Relaxed structures: F-43m BeSe(100) on 4H SiC(11-20)

4 cells of BeSe(100) on 1 of SiC(11-20), with [010] along [1-100]; the film is strained by +3.3% and −2.4% in the plane and −0.1% along its normal. The learned potential PET-MAD placed the film on the substrate, for up to three pairs of terminations. DFT then relaxed up to 6 Å on each side of the interface, with the rest of the substrate held and the rest of the film rigid, and the same atoms of each slab alone.

The interface (28 Be, 48 C, 28 Se and 48 Si atoms), relaxed in r2SCAN+rVV10:
152
Lattice="5.3243 0 0 0 10.0628 0 0 0 48" pbc="T T F"
C 2.645 1.851 6.699
C 2.679 6.88 6.703
C 0.902 4.351 6.781
C 4.418 9.383 6.782
Si 2.85 0.123 6.941
Si 2.468 5.153 6.944
Si 1.081 2.62 6.968
Si 4.242 7.652 6.97
C 5.302 1.866 8.237
Si 3.545 2.509 8.19
C 3.55 4.388 8.235
Si 5.302 5.022 8.216
C 0.02 6.898 8.237
Si 1.777 7.544 8.191
C 1.769 9.423 8.234
Si 0.018 10.053 8.218
C 2.665 1.886 9.775
Si 0.885 2.518 9.805
C 0.871 4.41 9.787
Si 2.649 5.029 9.802
C 2.658 6.919 9.774
Si 4.438 7.549 9.806
C 4.45 9.441 9.79
Si 2.672 10.06 9.802
C 5.322 1.882 11.326
Si 3.547 2.513 11.319
C 3.547 4.406 11.323
Si 5.322 5.027 11.325
C 0.002 6.913 11.326
Si 1.776 7.545 11.319
C 1.777 9.437 11.323
Si 0.002 10.059 11.326
C 2.662 1.884 12.86
Si 0.887 2.515 12.86
C 0.887 4.407 12.86
Si 2.662 5.03 12.86
C 2.662 6.916 12.86
Si 4.437 7.546 12.86
C 4.437 9.438 12.86
Si 2.662 10.062 12.86
C 0 1.884 14.397
Si 3.549 2.515 14.397
C 3.549 4.407 14.397
Si 0 5.03 14.397
C 0 6.916 14.397
Si 1.775 7.546 14.397
C 1.775 9.438 14.397
Si 0 10.062 14.397
C 2.662 1.884 15.934
Si 0.887 2.515 15.934
C 0.887 4.407 15.934
Si 2.662 5.03 15.934
C 2.662 6.916 15.934
Si 4.437 7.546 15.934
C 4.437 9.438 15.934
Si 2.662 10.062 15.934
C 0 1.884 17.471
Si 3.549 2.515 17.471
C 3.549 4.407 17.471
Si 0 5.03 17.471
C 0 6.916 17.471
Si 1.775 7.546 17.471
C 1.775 9.438 17.471
Si 0 10.062 17.471
Si 2.659 -0.001 18.999
C 2.669 1.887 19.023
Si 0.89 2.513 19.016
C 0.879 4.402 19.02
Si 2.656 5.029 19.013
C 2.664 6.914 19.009
Si 4.439 7.539 19.005
C 4.429 9.434 18.996
Si 5.321 -0.001 20.513
C 0.001 6.91 20.528
Si 1.773 7.547 20.543
C 1.764 9.446 20.516
C 0.017 1.884 20.556
Si 3.564 2.524 20.568
C 3.524 4.414 20.562
Si 5.305 5.028 20.556
C 4.368 9.385 22.015
Si 2.643 0.014 22.058
C 2.705 1.9 22.148
Si 0.905 2.48 22.139
C 0.84 4.372 22.138
Si 2.609 5.028 22.107
C 2.675 6.916 22.104
Si 4.454 7.513 22.099
Si 5.314 10.014 23.414
Si 5.173 5.161 23.536
Si 1.688 7.675 23.508
C 1.74 9.507 23.535
C 0.062 1.766 23.647
Si 3.717 2.571 23.628
C 0.057 6.933 23.564
C 3.471 4.432 23.662
Be 1.382 0.834 24.766
Be 2.525 5.156 24.962
Se 2.927 7.155 25.706
Se 2.886 1.944 25.821
Se 0.497 4.558 25.786
Se 0.011 9.542 25.889
Be 4.368 5.843 27.004
Be 1.495 8.255 27.011
Be 1.623 3.219 27.105
Be 4.186 0.742 27.153
Se 2.961 4.553 28.315
Se 0.23 2.03 28.378
Se 0.225 7.063 28.38
Se 2.821 9.55 28.37
Be 1.581 5.789 29.63
Be 4.196 8.327 29.643
Be 1.548 0.762 29.658
Be 4.235 3.29 29.65
Se 2.89 2.026 30.927
Se 0.228 4.541 30.927
Se 2.89 7.057 30.927
Se 0.228 9.573 30.927
Be 4.221 0.768 32.214
Be 1.559 3.283 32.214
Be 4.221 5.799 32.214
Be 1.559 8.315 32.214
Se 0.228 2.026 33.502
Se 2.89 4.541 33.502
Se 0.228 7.057 33.502
Se 2.89 9.573 33.502
Be 1.559 0.768 34.789
Be 4.221 3.283 34.789
Be 1.559 5.799 34.789
Be 4.221 8.315 34.789
Se 2.89 2.026 36.076
Se 0.228 4.541 36.076
Se 2.89 7.057 36.076
Se 0.228 9.573 36.076
Be 1.56 3.283 37.349
Be 1.56 8.315 37.349
Be 4.221 0.767 37.359
Be 4.221 5.799 37.359
Se 0.233 2.03 38.632
Se 2.888 4.536 38.634
Se 0.233 7.061 38.632
Se 2.888 9.567 38.634
Be 1.558 0.766 39.935
Be 4.221 3.28 39.942
Be 1.558 5.798 39.935
Be 4.221 8.311 39.942
Se 2.998 1.904 41.271
Se 0.116 4.659 41.27
Se 2.998 6.936 41.271
Se 0.116 9.691 41.27
Be 1.559 3.285 41.352
Be 1.559 8.317 41.352

The strained slab of F-43m BeSe(100) alone (28 Be and 28 Se atoms), relaxed in r2SCAN+rVV10:
56
Lattice="5.3243 0 0 0 10.0628 0 0 0 28.8" pbc="T T F"
Be 1.557 0.766 6.564
Se 2.998 2.144 6.619
Se 0.114 4.419 6.624
Be 1.556 5.797 6.559
Se 2.996 7.177 6.618
Se 0.114 9.451 6.623
Be 4.214 0.764 7.947
Be 4.213 5.798 7.945
Be 1.554 3.28 7.955
Be 1.553 8.309 7.955
Se 0.226 2.017 9.259
Se 2.88 4.546 9.26
Se 0.223 7.048 9.258
Se 2.879 9.575 9.259
Be 1.551 0.763 10.545
Be 4.213 3.28 10.533
Be 1.55 5.796 10.545
Be 4.212 8.311 10.533
Se 2.882 2.021 11.817
Se 0.22 4.537 11.817
Se 2.882 7.053 11.817
Se 0.22 9.568 11.817
Be 4.213 0.763 13.104
Be 1.551 3.279 13.104
Be 4.213 5.795 13.104
Be 1.551 8.31 13.104
Se 0.22 2.021 14.391
Se 2.882 4.537 14.391
Se 0.22 7.053 14.391
Se 2.882 9.568 14.391
Be 1.551 0.763 15.679
Be 4.213 3.279 15.679
Be 1.551 5.795 15.679
Be 4.213 8.31 15.679
Se 2.882 2.021 16.966
Se 0.22 4.537 16.966
Se 2.882 7.053 16.966
Se 0.22 9.568 16.966
Be 4.213 0.763 18.248
Be 1.551 3.279 18.239
Be 4.213 5.794 18.248
Be 1.551 8.31 18.239
Se 0.225 2.025 19.522
Se 2.879 4.532 19.523
Se 0.225 7.057 19.522
Se 2.879 9.563 19.523
Be 1.549 0.762 20.825
Be 4.212 3.276 20.831
Be 1.549 5.793 20.825
Be 4.212 8.307 20.831
Se 2.989 1.9 22.161
Be 1.551 3.281 22.241
Se 0.108 4.655 22.159
Se 2.989 6.931 22.161
Be 1.551 8.312 22.241
Se 0.108 9.686 22.159

The interface (28 Be, 48 C, 28 Se and 48 Si atoms), relaxed in r2SCAN+rVV10:
152
Lattice="5.3243 0 0 0 10.0628 0 0 0 50.4" pbc="T T F"
C 2.645 1.851 7.307
C 2.679 6.88 7.311
C 0.902 4.351 7.389
C 4.418 9.383 7.39
Si 2.85 0.123 7.549
Si 1.081 2.62 7.576
Si 2.468 5.153 7.552
Si 4.242 7.652 7.578
C 5.302 1.866 8.845
Si 3.545 2.509 8.798
C 3.55 4.388 8.843
Si 5.302 5.022 8.824
C 0.02 6.898 8.845
Si 1.777 7.544 8.799
C 1.769 9.423 8.842
Si 0.018 10.053 8.826
C 2.665 1.886 10.383
Si 0.885 2.518 10.413
C 0.871 4.41 10.395
Si 2.649 5.029 10.41
C 2.658 6.919 10.382
Si 4.438 7.549 10.414
C 4.45 9.441 10.398
Si 2.672 10.06 10.41
C 5.322 1.882 11.934
Si 3.547 2.513 11.927
C 3.547 4.406 11.931
Si 5.322 5.027 11.934
C 0.002 6.913 11.934
Si 1.776 7.545 11.928
C 1.777 9.437 11.931
Si 0.002 10.059 11.934
C 2.662 1.884 13.468
Si 0.887 2.515 13.468
C 0.887 4.407 13.468
Si 2.662 5.03 13.468
C 2.662 6.916 13.468
Si 4.437 7.546 13.468
C 4.437 9.438 13.468
Si 2.662 10.062 13.468
C 0 1.884 15.005
Si 3.549 2.515 15.005
C 3.549 4.407 15.005
Si 0 5.03 15.005
C 0 6.916 15.005
Si 1.775 7.546 15.005
C 1.775 9.438 15.005
Si 0 10.062 15.005
C 2.662 1.884 16.542
Si 0.887 2.515 16.542
C 0.887 4.407 16.542
Si 2.662 5.03 16.542
C 2.662 6.916 16.542
Si 4.437 7.546 16.542
C 4.437 9.438 16.542
Si 2.662 10.062 16.542
C 0 1.884 18.079
Si 3.549 2.515 18.079
C 3.549 4.407 18.079
Si 0 5.03 18.079
C 0 6.916 18.079
Si 1.775 7.546 18.079
C 1.775 9.438 18.079
Si 0 10.062 18.079
Si 2.658 -0.001 19.607
C 2.667 1.886 19.615
Si 0.891 2.513 19.633
C 0.897 4.404 19.624
Si 2.672 5.026 19.632
C 2.654 6.91 19.605
Si 4.426 7.543 19.602
C 4.429 9.44 19.618
Si 3.561 2.52 21.145
C 5.294 6.912 21.13
Si 1.736 7.53 21.117
C 1.75 9.426 21.127
Si 5.309 0.008 21.163
C 0.012 1.889 21.189
C 3.572 4.407 21.185
Si 0.022 5.023 21.168
Si 2.642 0.005 22.627
C 2.619 6.895 22.644
Si 4.347 7.579 22.628
C 2.674 1.882 22.665
C 0.945 4.38 22.724
C 4.391 9.447 22.682
Si 0.898 2.481 22.782
Si 2.716 4.996 22.774
Si 3.688 2.454 24.134
Si 0.036 5.151 24.146
C 5.184 6.994 24.104
Si 1.657 7.543 24.087
C 1.735 9.459 24.167
C 0.043 1.798 24.349
C 3.699 4.293 24.324
Si 5.229 9.95 24.323
Se 2.493 0.669 25.518
Se 1.711 6.014 25.788
Be 5.054 7.282 25.834
Be 0.736 1.946 26.034
Be 3.315 4.65 26.083
Be 3.974 9.531 26.479
Se 2.081 3.32 27.412
Se 4.546 5.899 27.567
Se 2.309 8.475 27.637
Se 4.942 0.963 27.694
Be 3.468 2.175 28.842
Be 0.786 4.686 28.752
Be 0.963 9.713 28.897
Be 3.411 7.182 28.954
Se 4.806 3.45 30.105
Se 2.094 5.895 30.147
Se 4.858 8.446 30.144
Se 2.193 0.944 30.183
Be 0.829 2.17 31.429
Be 3.491 4.685 31.429
Be 0.829 7.201 31.429
Be 3.491 9.717 31.429
Se 4.822 0.912 32.717
Se 2.16 3.427 32.717
Se 4.822 5.943 32.717
Se 2.16 8.459 32.717
Be 3.491 2.17 34.004
Be 0.829 4.685 34.004
Be 3.491 7.201 34.004
Be 0.829 9.717 34.004
Se 2.16 0.912 35.291
Se 4.822 3.427 35.291
Se 2.16 5.943 35.291
Se 4.822 8.459 35.291
Be 0.829 2.17 36.579
Be 3.491 4.685 36.579
Be 0.829 7.201 36.579
Be 3.491 9.717 36.579
Se 4.822 0.912 37.844
Se 4.822 5.943 37.844
Se 2.16 3.427 37.864
Se 2.16 8.459 37.864
Be 3.516 2.157 39.132
Be 0.803 4.698 39.132
Be 3.516 7.188 39.132
Be 0.803 9.73 39.132
Se 2.16 0.912 40.4
Se 2.16 5.944 40.4
Se 4.822 3.428 40.456
Se 4.822 8.459 40.456
Be 1.178 2.5 41.581
Be 3.142 4.356 41.58
Be 1.178 7.532 41.581
Be 3.142 9.387 41.58
Se 2.153 3.436 43.129
Se 2.153 8.467 43.129

The strained slab of F-43m BeSe(100) alone (28 Be and 28 Se atoms), relaxed in r2SCAN+rVV10:
56
Lattice="5.3243 0 0 0 10.0628 0 0 0 32" pbc="T T F"
Se 2.155 0.893 6.861
Se 2.155 5.925 6.862
Be 1.168 1.829 8.394
Be 3.142 4.99 8.394
Be 1.168 6.861 8.394
Be 3.142 10.021 8.394
Se 4.817 0.893 9.533
Se 4.817 5.925 9.533
Se 2.155 3.409 9.593
Se 2.155 8.441 9.593
Be 3.511 2.163 10.865
Be 0.799 4.654 10.865
Be 3.511 7.195 10.865
Be 0.799 9.686 10.865
Se 2.154 0.893 12.136
Se 2.154 5.924 12.136
Se 4.817 3.409 12.155
Se 4.817 8.44 12.155
Be 0.823 2.15 13.426
Be 3.485 4.666 13.426
Be 0.823 7.181 13.426
Be 3.485 9.697 13.426
Se 4.816 0.892 14.713
Se 2.154 3.408 14.713
Se 4.816 5.924 14.713
Se 2.154 8.439 14.713
Be 3.485 2.15 16.001
Be 0.823 4.666 16.001
Be 3.485 7.181 16.001
Be 0.823 9.697 16.001
Se 2.154 0.892 17.288
Se 4.816 3.408 17.288
Se 2.154 5.924 17.288
Se 4.816 8.439 17.288
Be 0.823 2.15 18.575
Be 3.485 4.666 18.575
Be 0.823 7.181 18.575
Be 3.485 9.697 18.575
Se 4.816 0.892 19.841
Se 4.816 5.924 19.841
Se 2.154 3.408 19.86
Se 2.154 8.439 19.86
Be 3.51 2.137 21.129
Be 0.797 4.679 21.128
Be 3.51 7.169 21.129
Be 0.797 9.71 21.128
Se 2.154 0.893 22.397
Se 2.154 5.924 22.397
Se 4.816 3.409 22.453
Se 4.816 8.44 22.453
Be 1.172 2.481 23.578
Be 3.136 4.336 23.577
Be 1.172 7.512 23.578
Be 3.136 9.368 23.577
Se 2.147 3.417 25.125
Se 2.147 8.448 25.125
